Relaxed structures: amorphous SiO2/HfO2 with an oxide layer of 50% Al and 50% Be

Each slab has the added oxide between SiO2 below and HfO2 above. Learned potentials melted, quenched and relaxed it. DFT then relaxed only its middle, for up to 12 steps.

A slab (Al4Be4Hf24O106Si24), relaxed in r2SCAN:
162
Lattice="10.5 0 0 0 10.5 0 0 0 29" pbc="T T F"
O 4.485 0.013 5.312
O 4.401 7.62 5.374
O 4.502 2.638 5.858
Si 3.951 9.093 5.91
O 2.312 8.982 5.952
O 3.802 5.15 6.054
Si 5.057 1.201 6.309
O 6.688 1.162 6.474
O 2.048 3.235 6.686
Si 3.596 3.694 6.702
Si 4.222 6.594 6.655
O 0.42 6.954 7.088
Si 1.615 8.083 7.161
O 10.227 4.294 7.311
O 8.996 0.065 7.36
O 5.656 6.439 7.397
O 4.698 9.013 7.374
O 8.428 6.353 7.587
O 2.917 7.122 7.57
Si 7.608 0.792 7.79
O 4.47 0.941 7.826
Si 0.862 3.185 7.786
Si 9.959 5.845 7.828
O 0.477 1.61 7.969
O 0.916 9.347 7.962
Si 10.395 0.1 8.223
O 4.059 3.789 8.25
Si 6.963 6.134 8.289
Si 5.059 10.08 8.522
O 6.933 4.547 8.58
O 8.03 2.126 8.661
O 6.671 10.283 8.689
O 1.39 3.783 9.213
O 10.243 5.854 9.398
Si 7.237 3.244 9.527
O 7.006 7.046 9.632
O 9.79 10.296 9.704
Si 4.365 3.413 9.83
O 5.782 2.62 9.886
O 4.45 9.659 9.92
Si 0.885 4.993 10.157
O 2.042 6.068 10.495
O 1.323 0.754 10.697
O 3.266 2.539 10.678
O 4.637 4.752 10.725
O 0.96 8.571 10.776
O 8.081 3.696 10.864
Si 0.276 10.032 10.941
Si 7.442 7.085 11.192
O 0.119 4.336 11.419
Si 1.871 7.392 11.435
Si 4.128 9.464 11.479
Si 2.442 1.491 11.599
O 8.719 6.165 11.583
O 7.859 8.601 11.63
O 7.407 0.793 11.669
O 3.321 8.09 11.652
Be 6.922 9.905 11.68
Si 9.054 4.583 11.819
O 3.389 0.258 12.043
O 6.173 6.501 11.996
Si 5.138 5.254 12.184
O 5.503 9.455 12.363
O 10.08 10.155 12.415
O 1.117 6.856 12.731
Be 8.82 9.084 12.884
O 1.632 1.904 12.97
O 5.959 4.14 13.073
O 3.971 5.8 13.12
Al 7.99 1.16 13.219
O 9.086 4.49 13.444
Be 0.253 0.844 13.457
O 9.537 1.841 13.753
O 4.134 2.443 13.827
O 7.756 9.982 13.928
O 9.237 8.043 13.974
Hf 10.369 6.355 14.136
Si 5.603 2.982 14.161
O 6.885 2.016 14.253
Al 4.47 6.692 14.502
O 3.676 8.231 14.544
Hf 5.343 9.633 14.499
O 0.996 0.165 14.679
O 3.603 0.076 14.81
Al 9.723 3.297 14.792
Hf 2.541 1.746 14.902
O 6.035 7.684 14.939
O 0.384 4.635 15.197
O 1.093 7.36 15.316
Hf 2.118 9.136 15.454
Hf 8.558 9.103 15.619
O 5.556 3.251 15.824
O 4.725 5.647 15.847
O 5.966 0.234 15.99
O 9.171 6.524 16.046
O 0.431 2.315 16.052
O 2.956 3.426 16.119
O 8.491 3.702 16.119
Be 4.312 4.195 16.082
O 8.57 0.57 16.405
Al 6.233 6.996 16.586
O 10.358 9.156 16.597
Hf 6.877 1.852 16.79
O 2.393 0.694 16.91
Si 8.698 5.155 16.866
O 7.333 8.421 17.032
Hf 1.256 3.998 17.055
Hf 10.415 0.702 17.316
O 7.205 5.632 17.343
O 1.889 5.859 17.292
O 2.402 8.432 17.258
Hf 0.398 7.238 17.356
O 5.118 7.022 17.902
O 9.935 5.118 17.953
Hf 3.219 6.969 18.442
Si 2.893 0.637 18.458
O 6.462 0.833 18.485
O 9.548 1.902 18.558
O 6.316 3.236 18.618
O 3.848 4.828 18.772
Hf 7.308 9.514 18.817
O 1.371 3.29 18.92
Hf 5.802 5.128 18.859
O 9.27 9.661 18.905
O 1.342 0.524 19.111
O 3.764 1.887 19.147
O 1.116 7.453 19.212
O 3.587 9.935 19.308
O 9.174 7.051 19.733
O 6.632 7.996 19.73
Hf 0.159 1.97 20.222
Hf 5.733 1.761 20.319
Hf 2.945 3.651 20.305
O 3.834 7.122 20.268
Hf 10.352 5.579 20.559
Hf 10.248 8.808 20.561
O 6.421 5.494 20.651
O 6.439 10.343 20.721
O 1.894 5.213 20.866
Hf 2.798 0.122 21.101
O 9.988 3.547 21.147
O 9.946 0.379 21.244
Hf 7.66 7.166 21.182
O 2.045 2.051 21.273
O 7.467 2.254 21.439
O 4.679 3.674 21.375
O 1.512 9.178 21.405
O 0.426 7.088 21.652
Hf 2.517 7.246 21.656
O 8.602 8.845 21.8
O 4.514 0.865 21.925
O 8.723 5.588 21.889
Hf 5.553 9.43 22.338
Hf 8.236 0.503 22.359
Hf 5.321 5.388 22.398
O 3.634 8.979 22.357
O 6.119 7.458 22.509
Hf 8.36 3.63 22.573
O 3.567 6.119 22.9
O 6.706 4.389 23.372
O 8.958 1.975 23.478
O 6.793 10.311 23.529

A slab (Al4Be4Hf24O106Si24), relaxed in r2SCAN:
162
Lattice="10.5 0 0 0 10.5 0 0 0 28" pbc="T T F"
O 0.985 2.749 5.228
O 1.237 5.369 5.354
O 4.037 5.784 5.426
O 2.121 0.061 5.602
O 10.129 0.573 5.602
O 2.299 7.861 5.579
O 9.185 4.072 5.81
Si 1.067 1.28 5.937
Si 0.334 4.105 5.925
O 6.572 4.59 5.913
Si 2.515 6.272 5.902
O 8.583 8.67 5.907
O 7.373 2.01 5.99
O 6.233 7.219 5.973
Si 5.492 5.781 6.239
Si 7.741 3.559 6.441
O 6.373 9.893 6.447
Si 1.964 9.177 6.477
Si 9.562 9.841 6.515
Si 7.108 8.425 6.606
Si 7.122 0.737 7.005
O 0.416 9.106 7.027
O 8.574 0.166 7.532
O 1.441 1.63 7.506
O 0.587 4.054 7.526
O 2.531 6.176 7.52
O 5.068 5.57 7.8
O 2.905 9.26 7.803
O 7.752 3.458 8.097
O 3.155 3.699 8.07
Si 1.657 3.068 8.242
O 7.347 8.009 8.165
O 6.284 1.317 8.261
Si 3.575 5.255 8.354
Si 6.831 2.604 9.131
Si 2.872 8.899 9.381
O 9.45 8.201 9.503
O 5.549 3.465 9.641
Si 7.91 7.697 9.612
O 1.342 2.982 9.816
O 1.554 8.015 9.793
O 3.515 5.585 9.925
O 4.154 8.009 9.89
O 7.72 6.197 10.113
O 2.748 10.323 10.175
O 7.686 2.263 10.507
Si 0.157 8.368 10.526
O 7.153 8.718 10.66
Si 4.236 6.733 10.949
Si 4.991 3.879 11.101
O 0.285 9.892 11.093
Si 1.927 3.031 11.315
O 3.504 3.375 11.376
O 5.419 5.508 11.39
Be 7.271 5.689 11.48
Si 1.775 10.461 11.494
O 10.331 7.282 11.729
O 1.672 1.542 11.936
Si 7.448 2.842 12.021
O 1.29 4.318 12.118
O 3.079 6.794 12.123
O 5.839 3.011 12.177
O 7.952 4.385 12.243
O 5.142 7.97 12.243
Si 6.709 8.463 12.177
Be 2.107 5.682 12.512
O 7.622 7.015 12.54
O 2.342 9.449 12.585
Si 9.274 7.011 12.913
O 6.995 9.741 13.089
Al 3.578 8.399 13.217
O 8.151 2.104 13.321
Be 0.688 4.659 13.621
O 9.696 5.608 13.616
O 9.243 8.252 13.89
O 1.719 5.723 13.985
O 5.457 1.501 14.284
O 4.15 9.813 14.264
Hf 8.788 3.98 14.394
O 3.129 2.159 14.582
O 0.343 3.422 14.566
Hf 7.197 0.45 14.667
Si 4.056 0.824 14.77
O 3.606 7.587 14.831
O 4.175 4.881 14.87
O 6.945 3.715 15.109
Al 2.924 6.035 15.169
O 9.247 10.35 15.298
Si 9.61 8.723 15.366
Al 1.707 2.72 15.537
Hf 4.989 3.32 15.511
O 0.688 8.526 15.528
O 6.538 9.424 15.725
Be 10.165 1.03 15.818
O 1.168 1.159 16.142
Hf 4.604 8.8 16.221
O 8.92 4.73 16.316
O 4.089 0.574 16.395
O 6.518 1.578 16.502
O 8.838 7.891 16.538
O 9.204 1.952 16.619
O 2.096 6.273 16.726
O 5.848 7.154 16.724
O 2.593 3.493 16.877
Hf 7.626 3.242 17.162
O 5.568 3.997 17.319
Hf 1.278 8.168 17.345
Al 7.201 8.422 17.353
O 2.919 9.201 17.506
Hf 2.216 0.708 18.026
O 5.486 9.241 18.024
O 0.423 9.872 18.032
O 7.856 9.942 18.048
Hf 5.84 0.638 18.208
Hf 5.854 5.808 18.239
Hf 9.29 5.79 18.156
Hf 9.363 0.65 18.345
Hf 2.212 4.968 18.258
O 0.324 4.568 18.369
O 7.675 4.637 18.589
O 3.954 6.188 18.665
O 0.381 7.095 18.739
O 7.525 7.147 18.684
O 4.008 1.505 18.753
O 0.652 1.759 18.787
O 7.576 1.883 18.78
O 2.282 0.525 20.383
O 5.791 0.528 20.381
O 9.293 0.528 20.376
O 2.28 5.777 20.385
O 5.79 5.781 20.381
O 9.287 5.781 20.387
O 2.285 3.049 20.583
O 5.788 3.053 20.573
O 9.286 3.055 20.575
O 2.295 8.302 20.58
O 5.794 8.305 20.571
O 9.297 8.303 20.579
Hf 0.534 1.935 20.866
Hf 4.038 1.937 20.868
Hf 7.539 1.937 20.862
Hf 0.544 7.185 20.873
Hf 4.044 7.188 20.866
Hf 7.544 7.188 20.867
Hf 2.286 4.52 21.968
Hf 5.789 4.522 21.962
Hf 9.286 4.521 21.968
Hf 2.295 9.77 21.968
Hf 5.797 9.77 21.963
Hf 9.297 9.773 21.964
O 0.538 0.559 22.337
O 4.041 0.561 22.336
O 7.548 0.561 22.332
O 0.538 5.81 22.345
O 4.037 5.812 22.334
O 7.535 5.813 22.34
O 0.532 3.368 22.395
O 4.04 3.372 22.393
O 7.536 3.371 22.391
O 0.549 8.618 22.4
O 4.05 8.62 22.395
O 7.544 8.621 22.393

A slab (Al4Be4Hf24O106Si24), relaxed in r2SCAN:
162
Lattice="10.5 0 0 0 10.5 0 0 0 28" pbc="T T F"
O 5.09 1.649 5.372
O 2.459 2.173 5.388
O 3.092 10.142 5.355
O 7.808 2.2 5.637
O 2.63 7.328 5.662
Si 3.602 1.123 5.858
O 6.095 4.151 5.899
O 10.441 2.784 5.952
O 2.141 4.635 6.046
O 9.418 0.23 6.116
Si 6.279 2.517 6.089
O 0.182 6.115 6.108
Si 3.26 8.761 6.205
Si 1.507 3.139 6.285
Si 9.194 1.832 6.414
Si 1.749 6.162 6.438
O 4.846 8.746 6.429
O 8.343 5.433 6.545
O 9.32 8.074 6.672
O 6.265 6.781 6.845
Si 6.777 5.261 6.889
Si 9.443 6.507 7.044
O 7.219 9.412 6.967
Si 8.832 9.543 7.068
Si 6.088 8.315 7.335
O 3.617 1.126 7.489
O 6.202 2.205 7.688
O 2.619 8.9 7.683
O 1.699 2.822 7.88
O 8.988 1.961 8.039
O 1.749 6.509 8.045
O 6.53 4.688 8.389
Si 3.077 2.262 8.516
O 4.138 3.494 8.616
O 9.324 9.931 8.567
O 9.465 6.393 8.675
Si 5.746 3.326 8.766
Si 2.61 7.685 8.757
O 5.972 8.357 8.967
O 3.969 6.852 9.071
Si 9.307 0.905 9.232
O 1.416 7.771 9.912
O 0.165 1.29 10.004
O 2.777 1.653 9.979
Si 0.002 6.796 9.96
Si 4.96 7.731 10.028
O 8.151 0.812 10.333
O 6.076 2.967 10.316
O 0.106 5.396 10.713
O 3.933 8.861 10.651
Si 1.499 1.282 10.888
O 9.72 7.827 10.995
O 5.692 6.879 11.138
O 3.892 4.086 11.282
O 1.746 10.273 11.428
O 6.073 0.066 11.711
Si 5.321 3.501 11.658
Si 7.665 0.306 11.759
Si 3.038 9.418 11.888
Be 0.544 5.017 12.067
O 1.357 2.304 12.154
Be 3.214 5.014 12.181
O 8.264 9.405 12.349
O 6.212 4.668 12.435
Si 9.345 8.218 12.479
O 1.853 5.487 12.603
Si 5.613 6.19 12.613
O 5.1 2.295 12.724
O 7.98 1.474 12.841
O 2.511 8.192 12.817
Si 5.232 0.702 12.946
O 3.839 10.4 12.898
O 4.076 6.007 13.082
O 10.321 4.121 13.305
Be 2.637 6.578 13.392
O 8.984 6.873 13.364
O 10.421 8.967 13.549
Si 0.77 2.755 13.598
O 6.328 7.156 13.635
O 10.221 1.645 14.162
Be 7.656 7.001 14.196
Al 1.527 8.502 14.237
O 6.003 0.555 14.361
Al 10.378 10.488 14.62
O 1.874 3.066 14.728
Hf 7.681 1.554 14.768
O 1.954 6.919 14.831
Hf 9.322 5.02 14.895
O 1.594 10.091 14.962
O 8.761 10.431 15.431
O 8.118 3.5 15.509
O 8.008 6.368 15.531
O 0.2 5.054 16.304
O 3.602 1.306 16.507
O 6.7 1.234 16.738
Hf 2.381 2.921 16.672
O 6.168 8.23 16.702
O 0.81 8.432 16.696
O 3.363 8.405 16.68
O 0.966 1.347 16.753
O 3.03 4.878 16.77
O 6.096 4.95 16.839
Hf 2.175 6.733 16.851
Hf 7.471 9.76 17.046
Hf 2.352 10.171 16.961
Al 7.207 6.596 17.176
Al 7.452 3.759 17.353
O 8.466 7.943 17.573
O 9.018 2.929 17.944
O 8.343 5.288 17.866
Hf 5.076 1.382 18.096
Hf 10.174 4.749 18.243
Hf 4.69 4.894 18.224
Hf 4.814 8.335 18.222
O 9.086 10.304 18.18
Hf 10.243 1.428 18.289
O 3.842 3.025 18.273
Hf 10.19 8.505 18.278
O 3.614 6.662 18.434
O 3.858 10.195 18.405
O 1.06 3.193 18.584
O 0.763 6.575 18.565
O 6.358 3.128 18.674
O 6.193 6.674 18.738
O 1.105 10.129 18.7
O 6.335 10.05 18.699
O 10.376 1.383 20.342
O 10.371 4.878 20.342
O 10.373 8.38 20.344
O 5.125 1.378 20.354
O 5.121 4.873 20.356
O 5.122 8.369 20.355
O 2.405 1.377 20.538
O 7.653 1.376 20.547
O 2.401 4.882 20.54
O 2.403 8.38 20.54
O 7.648 4.873 20.556
O 7.651 8.375 20.551
Hf 1.287 3.129 20.821
Hf 6.537 3.123 20.842
Hf 1.286 6.63 20.824
Hf 6.536 6.624 20.842
Hf 1.288 10.13 20.824
Hf 6.54 10.125 20.838
Hf 3.871 1.376 21.935
Hf 9.129 1.377 21.933
Hf 3.87 4.877 21.936
Hf 9.128 4.874 21.934
Hf 3.87 8.376 21.936
Hf 9.127 8.376 21.934
O 5.166 3.123 22.315
O 10.424 3.129 22.3
O 5.167 6.622 22.315
O 10.423 6.627 22.3
O 5.166 10.126 22.305
O 10.422 10.132 22.299
O 2.724 3.128 22.351
O 7.981 3.123 22.367
O 2.724 6.63 22.355
O 7.982 6.627 22.364
O 2.723 10.128 22.358
O 7.98 10.127 22.364

A slab (Al4Be4Hf24O106Si24), relaxed in r2SCAN:
162
Lattice="10.5 0 0 0 10.5 0 0 0 28" pbc="T T F"
O 4.387 8.602 5.225
O 2.157 7.042 5.365
O 7.006 9.18 5.39
O 1.742 9.541 5.443
O 4.971 0.527 5.635
O 9.665 8.575 5.652
Si 2.89 8.423 5.8
Si 5.517 9.542 5.941
O 10.315 5.756 6.044
O 5.868 2.868 6.079
O 2.182 4.626 6.104
O 7.888 6.806 6.148
O 10.125 0.453 6.172
O 8.047 4.34 6.249
Si 8.16 8.385 6.223
Si 1.388 6 6.342
Si 0.329 9.527 6.262
O 3.144 2.26 6.388
Si 4.702 1.822 6.546
O 0.4 2.81 6.563
Si 8.85 5.644 6.713
Si 1.938 3.24 6.867
Si 7.188 3.207 6.971
Si 9.874 1.693 7.144
O 8.286 2.009 7.127
O 3.113 8.473 7.417
O 5.635 9.435 7.555
O 8.072 8.752 7.818
O 0.643 9.047 7.8
O 1.496 6.551 7.873
O 4.987 1.571 8.139
O 8.966 5.626 8.337
Si 1.843 8.073 8.341
O 6.578 3.609 8.441
O 1.97 3.516 8.452
O 10.328 1.296 8.629
Si 6.776 9.222 8.682
Si 5.513 2.668 9.221
Si 2.848 4.154 9.646
O 3.131 5.743 9.572
O 6.184 8.017 9.597
O 7.163 10.422 9.627
O 9.605 3.498 9.689
O 4.276 3.495 9.763
Si 9.225 5.054 9.812
O 2.201 8.124 9.919
Si 10.068 1.99 10.108
O 0.076 5.69 10.48
O 6.151 2.07 10.555
Si 2.938 6.89 10.667
O 8.751 1.433 10.831
O 8.002 5.408 10.806
Si 7.257 0.946 10.851
O 2.087 3.998 11.05
Si 5.663 8.092 11.127
O 0.635 1.848 11.304
O 4.348 7.135 11.364
O 5.162 9.544 11.52
Si 0.948 4.986 11.639
O 1.949 6.394 11.965
O 6.871 7.529 12.046
Si 7.709 6.138 12.242
O 7.031 0.505 12.395
Be 5.685 10.266 12.701
O 0.263 4.141 12.799
O 9.185 6.526 12.829
Al 0.355 2.346 13.001
O 6.737 5.182 13.105
Be 7.968 0.935 13.661
O 9.632 1.209 13.679
Al 2.456 6.752 13.72
O 3.551 5.348 13.838
O 10.377 8.743 13.851
Al 5.367 5.313 14.133
Si 9.966 7.204 14.098
O 3.292 8.174 14.133
O 5.064 10.203 14.112
O 1.542 2.451 14.451
O 0.906 6.473 14.475
O 7.993 9.987 14.538
O 7.012 1.782 14.602
Al 9.742 10.148 14.601
O 5.026 3.624 14.831
Si 3.782 9.485 14.893
Hf 2.921 3.783 15.057
O 2.566 10.491 15.187
O 8.886 7.019 15.285
O 5.587 6.427 15.409
Si 6.157 2.679 15.59
Hf 6.489 10.302 15.758
O 10.258 0.056 16.28
O 4.624 9.268 16.328
Hf 1.539 1.225 16.371
O 5.325 1.535 16.419
O 2.499 5.045 16.488
O 6.981 3.591 16.609
O 3.015 2.636 16.757
O 7.11 8.606 17.003
O 7.661 0.727 17.13
O 0.177 8.047 17.107
O 10.389 2.319 17.172
Hf 5.473 6.962 17.235
Hf 8.838 7.059 17.203
Be 9.266 1.063 17.293
O 3.428 7.444 17.358
O 10.138 5.523 17.543
Hf 1.6 6.606 17.485
Be 5.27 1.481 17.973
O 7.287 6.03 17.957
O 2.017 10.485 17.971
O 4.944 5.183 18.143
Hf 3.3 3.989 18.419
Hf 0.037 3.808 18.532
Hf 6.837 4.162 18.48
Hf 3.689 9.202 18.46
Hf 0.253 9.476 18.513
O 5.353 0.081 18.563
Hf 7.385 9.812 18.66
O 9.26 0.282 18.761
O 5.229 2.751 18.891
O 1.823 5.285 18.926
O 8.662 3.266 19.013
O 5.322 8.088 19.037
O 8.839 8.245 18.979
O 1.766 2.752 19.064
O 1.802 8.135 19.071
O 0.04 4.042 20.662
O 3.54 4.042 20.663
O 7.042 4.039 20.663
O 0.048 9.293 20.658
O 3.547 9.288 20.658
O 7.041 9.291 20.661
O 3.543 1.514 20.849
O 0.041 1.516 20.856
O 7.039 1.514 20.854
O 0.037 6.765 20.857
O 3.541 6.763 20.859
O 7.045 6.761 20.851
Hf 1.792 2.632 21.142
Hf 5.29 2.633 21.144
Hf 8.789 2.631 21.144
Hf 1.79 7.879 21.142
Hf 5.294 7.879 21.143
Hf 8.79 7.881 21.142
Hf 0.043 0.044 22.242
Hf 3.544 0.044 22.24
Hf 7.04 0.046 22.245
Hf 0.036 5.294 22.247
Hf 3.538 5.293 22.249
Hf 7.041 5.295 22.246
O 1.788 3.998 22.618
O 5.288 4.001 22.619
O 8.789 4.001 22.617
O 1.795 9.248 22.613
O 5.295 9.251 22.615
O 8.795 9.254 22.61
O 1.795 1.19 22.665
O 5.289 1.194 22.672
O 8.789 1.194 22.671
O 1.785 6.44 22.671
O 5.294 6.442 22.67
O 8.787 6.446 22.677

A slab (Al4Be4Hf24O106Si24), relaxed in r2SCAN:
162
Lattice="10.5 0 0 0 10.5 0 0 0 28" pbc="T T F"
O 2.104 0.169 5.33
O 1.002 2.716 5.267
O 2.278 7.878 5.289
O 9.487 4.816 5.384
O 1.642 5.239 5.396
O 3.65 2.209 5.532
O 10.461 9.365 5.591
Si 0.465 4.179 5.809
Si 2.14 1.703 5.882
Si 1.547 9.244 5.871
O 7.857 9.764 5.938
O 6.905 5.936 6.032
O 4.192 6.049 5.974
Si 2.596 6.413 5.994
O 9.032 7.354 5.975
O 5.622 3.816 6.131
Si 8.516 5.862 6.245
O 6.033 1.217 6.304
Si 9.152 8.893 6.403
Si 4.952 2.414 6.48
Si 5.515 5.344 6.647
Si 6.982 0.121 7.006
O 0.287 3.91 7.399
O 2.01 1.713 7.518
O 2.138 6.531 7.549
O 1.738 9.137 7.474
O 8.753 5.523 7.809
O 6.092 9.52 7.836
O 8.085 0.843 7.989
O 4.447 2.524 8.03
O 9.304 9.105 8.038
O 5.449 5.414 8.283
O 3.814 0.083 8.398
Si 2.284 7.912 8.371
Si 9.769 4.477 8.499
Si 3.244 1.565 8.56
O 3.886 8.082 8.62
Si 4.805 9.402 8.807
Si 8.893 10.336 8.995
O 8.891 3.391 9.342
O 7.013 7.255 9.494
O 0.16 5.287 9.571
Si 6.017 5.956 9.733
O 1.351 7.953 9.654
O 10.114 0.446 9.863
O 2.911 1.835 10.103
O 7.822 9.781 10.057
O 6.873 4.752 10.399
O 5.34 9.086 10.363
Si 6.972 8.507 10.525
Si 8.124 3.81 10.731
O 4.931 6.473 10.805
Be 4.279 7.838 11.108
Si 0.155 5.272 11.181
Si 1.334 7.98 11.278
Si 10.434 0.26 11.465
O 7.547 2.507 11.497
O 1.467 4.443 11.628
O 9.251 4.576 11.649
Si 2.725 1.532 11.69
O 0.337 6.773 11.737
O 2.873 7.963 11.702
O 0.486 9.28 11.786
O 1.126 1.276 11.903
O 7.423 8.136 11.983
O 3.645 0.285 12.176
O 9.035 0.498 12.262
O 6.238 0.414 12.492
Si 7.62 1.273 12.531
O 3.207 2.823 12.547
Si 2.493 4.245 12.856
O 4.983 8.57 13.06
Si 4.862 10.234 13.129
O 3.444 5.507 13.228
Al 4.512 6.864 13.708
Al 7.151 8.083 13.673
O 6.223 6.548 14.029
O 7.824 1.791 14.076
O 1.608 4.199 14.251
O 1.279 7.079 14.366
O 8.545 7.209 14.599
O 7.345 9.56 14.617
O 4.581 0.14 14.667
O 10.192 10.013 14.823
Be 8.166 2.933 15.036
Al 2.261 5.808 15.036
Hf 10.317 8.061 15.015
O 8.412 4.397 15.071
Al 7.483 5.856 15.105
O 3.767 6.838 15.335
Be 2.094 3.246 15.444
Hf 8.557 0.302 15.462
O 3.58 3.378 15.576
O 8.804 2.248 16.311
O 1.074 2.561 16.425
Hf 4.782 0.034 16.611
O 1.457 5.271 16.58
O 6.593 5.915 16.635
O 6.024 1.829 16.686
O 5.912 8.803 16.791
Hf 9.993 3.918 16.936
O 0.204 8.248 16.931
O 3.325 9.168 17.092
O 9.372 5.797 17.154
Hf 4.618 7.192 17.176
Hf 4.497 3.257 17.272
O 3.51 1.342 17.488
O 4.138 5.26 17.495
O 8.228 10.485 17.473
Be 9.946 7.113 17.86
Hf 7.308 1.964 18.224
Hf 1.768 1.934 18.273
O 8.447 3.704 18.294
Hf 7.597 5.641 18.346
Hf 1.729 8.728 18.262
Hf 2.283 5.341 18.416
Hf 7.174 8.968 18.369
O 8.538 7.512 18.516
O 3.127 7.211 18.563
O 0.965 0.097 18.731
O 3.065 3.457 18.698
O 0.561 3.667 18.731
O 5.979 0.17 18.786
O 5.997 3.507 18.753
O 5.988 7.144 18.823
O 0.669 6.958 18.873
O 7.109 1.869 20.439
O 7.112 5.376 20.442
O 7.11 8.868 20.446
O 1.862 1.873 20.451
O 1.865 5.371 20.458
O 1.862 8.866 20.451
O 4.582 1.862 20.64
O 9.837 1.872 20.641
O 4.587 5.365 20.648
O 9.838 5.368 20.645
O 4.585 8.862 20.646
O 9.837 8.87 20.64
Hf 0.453 0.119 20.931
Hf 5.699 0.114 20.929
Hf 0.455 3.62 20.94
Hf 5.698 3.614 20.923
Hf 0.456 7.119 20.936
Hf 5.704 7.115 20.934
Hf 3.118 1.861 22.036
Hf 8.365 1.868 22.025
Hf 3.121 5.362 22.041
Hf 8.365 5.368 22.028
Hf 3.118 8.86 22.037
Hf 8.368 8.869 22.028
O 1.826 0.118 22.403
O 7.074 0.124 22.398
O 1.826 3.613 22.415
O 7.073 3.621 22.391
O 1.826 7.121 22.413
O 7.075 7.12 22.407
O 4.269 0.111 22.462
O 9.515 0.119 22.454
O 4.269 3.608 22.459
O 9.513 3.617 22.461
O 4.269 7.11 22.464
O 9.515 7.121 22.455

A slab (Al4Be4Hf24O106Si24), relaxed in r2SCAN:
162
Lattice="10.5 0 0 0 10.5 0 0 0 28" pbc="T T F"
O 3.56 4.599 5.18
O 1.228 3.155 5.383
O 6.222 5.467 5.434
O 5.62 2.829 5.506
O 1.014 5.761 5.533
O 0.452 0.403 5.777
Si 5.069 4.354 5.826
Si 2.032 4.522 5.832
O 8.871 6.285 5.847
O 6.392 0.08 5.891
O 6.923 8.059 5.955
O 0.21 8.219 6.037
Si 7.275 6.494 6.189
Si 0.953 1.858 6.344
Si 10.4 6.647 6.334
Si 6.131 1.59 6.458
Si 10.399 9.663 6.71
Si 7.186 9.444 6.77
O 8.786 9.761 6.88
O 2.431 1.623 6.953
O 7.603 1.926 7.017
O 10.278 2.245 7.398
O 4.848 4.446 7.433
O 2.263 4.556 7.444
O 5.017 1.381 7.611
O 8.531 4.134 7.773
O 7.056 6.276 7.78
Si 8.781 2.547 7.905
O 0.083 6.417 7.944
Si 3.51 1.493 8.145
O 0.661 9.747 8.155
O 6.623 9.384 8.305
Si 3.548 4.322 8.402
Si 7.683 5.137 8.711
O 3.064 0.186 8.954
O 3.448 2.837 9.05
O 8.5 2.189 9.458
Si 10.239 6.108 9.508
Si 1.62 10.11 9.466
O 6.785 4.235 9.682
O 3.657 5.299 9.665
O 8.644 6.02 9.668
Si 6.678 9.435 9.872
O 0.303 4.687 10.097
O 5.527 0.002 10.265
O 8.109 10.022 10.338
O 0.822 0.659 10.412
Si 7.644 3.107 10.508
O 0.219 7.272 10.504
O 2.082 8.907 10.468
O 6.419 8.094 10.724
O 6.433 2.345 11.206
Si 3.712 5.522 11.251
Si 1.47 7.741 11.409
Si 5.672 0.961 11.518
O 8.7 3.753 11.523
Si 10.293 4.138 11.575
O 2.501 6.501 11.637
O 5.088 6.197 11.702
Si 0.424 1.208 11.9
O 0.668 2.81 11.907
Si 8.35 10.25 11.919
O 9.307 1.015 12.114
O 4.269 1.332 12.142
Si 5.675 7.65 12.09
O 3.589 4.242 12.292
O 6.841 0.286 12.547
O 8.744 8.921 12.646
O 10.448 5.294 12.658
O 4.63 8.705 12.652
O 1.123 8.112 12.974
O 1.106 0.433 13.119
Al 4.278 2.773 13.07
O 6.67 7.31 13.396
Be 3.31 4.88 13.794
Be 1.307 9.547 13.79
O 5.772 2.731 14.038
Al 8.114 8.22 14.117
Be 4.307 9.233 14.056
Hf 0.479 6.335 14.249
O 1.957 4.881 14.384
O 3.252 2.555 14.518
O 4.612 5.057 14.543
O 9.296 7.09 14.609
O 2.771 9.633 14.573
O 4.95 0.096 14.652
Hf 6.642 1.002 14.673
O 7.958 9.934 14.932
O 10.315 2.468 15.03
Al 3.315 0.838 15.196
Hf 5.768 6.621 15.172
O 0.261 9.569 15.235
O 4.362 7.938 15.275
Al 0.028 0.824 15.527
Be 2.915 8.32 15.463
Hf 1.358 3.477 15.743
O 1.633 7.5 15.756
O 7.266 7.741 15.927
Hf 4.918 3.436 16.017
O 1.72 1.179 16.058
O 0.116 5.161 16.117
O 6.582 1.999 16.356
O 6.058 5.197 16.595
Si 0.748 8.644 16.553
O 4.074 1.474 16.735
O 3.192 4.238 16.826
O 9.422 0.568 16.931
Hf 8.162 9.301 16.862
O 9.931 8.041 17.321
O 1.883 9.429 17.412
O 6.503 9.937 17.521
O 1.359 2.922 17.916
Hf 9.678 5.655 17.864
Hf 2.362 0.802 18.048
O 9.168 3.787 17.996
Hf 5.883 1.223 18.21
O 5.409 3.273 18.173
Hf 9.553 1.949 18.524
Hf 6.037 5.069 18.595
Hf 2.495 4.418 18.719
O 0.905 5.606 18.885
O 7.832 5.969 18.861
O 7.781 1.21 19.023
O 4.19 5.653 19.006
O 4.125 0.704 19.057
O 0.664 0.816 19.074
O 2.514 2.243 20.668
O 6.017 2.246 20.665
O 9.508 2.249 20.669
O 2.53 7.492 20.661
O 6.023 7.495 20.661
O 9.516 7.497 20.668
O 2.522 4.965 20.861
O 6.022 4.967 20.864
O 9.522 4.971 20.871
O 2.519 10.217 20.857
O 6.023 10.22 20.856
O 9.521 10.219 20.86
Hf 4.271 0.834 21.146
Hf 7.77 0.838 21.148
Hf 4.274 6.083 21.148
Hf 0.77 0.833 21.151
Hf 0.775 6.08 21.151
Hf 7.771 6.086 21.153
Hf 2.525 8.745 22.246
Hf 6.023 8.748 22.246
Hf 2.52 3.497 22.254
Hf 6.019 3.497 22.253
Hf 9.518 3.498 22.258
Hf 9.522 8.749 22.251
O 0.764 2.201 22.624
O 4.269 2.203 22.621
O 7.763 2.205 22.626
O 0.779 7.451 22.618
O 4.278 7.454 22.619
O 7.768 7.456 22.625
O 0.774 4.643 22.683
O 4.268 4.646 22.679
O 7.769 4.648 22.683
O 0.772 9.892 22.677
O 4.271 9.896 22.671
O 7.774 9.899 22.674
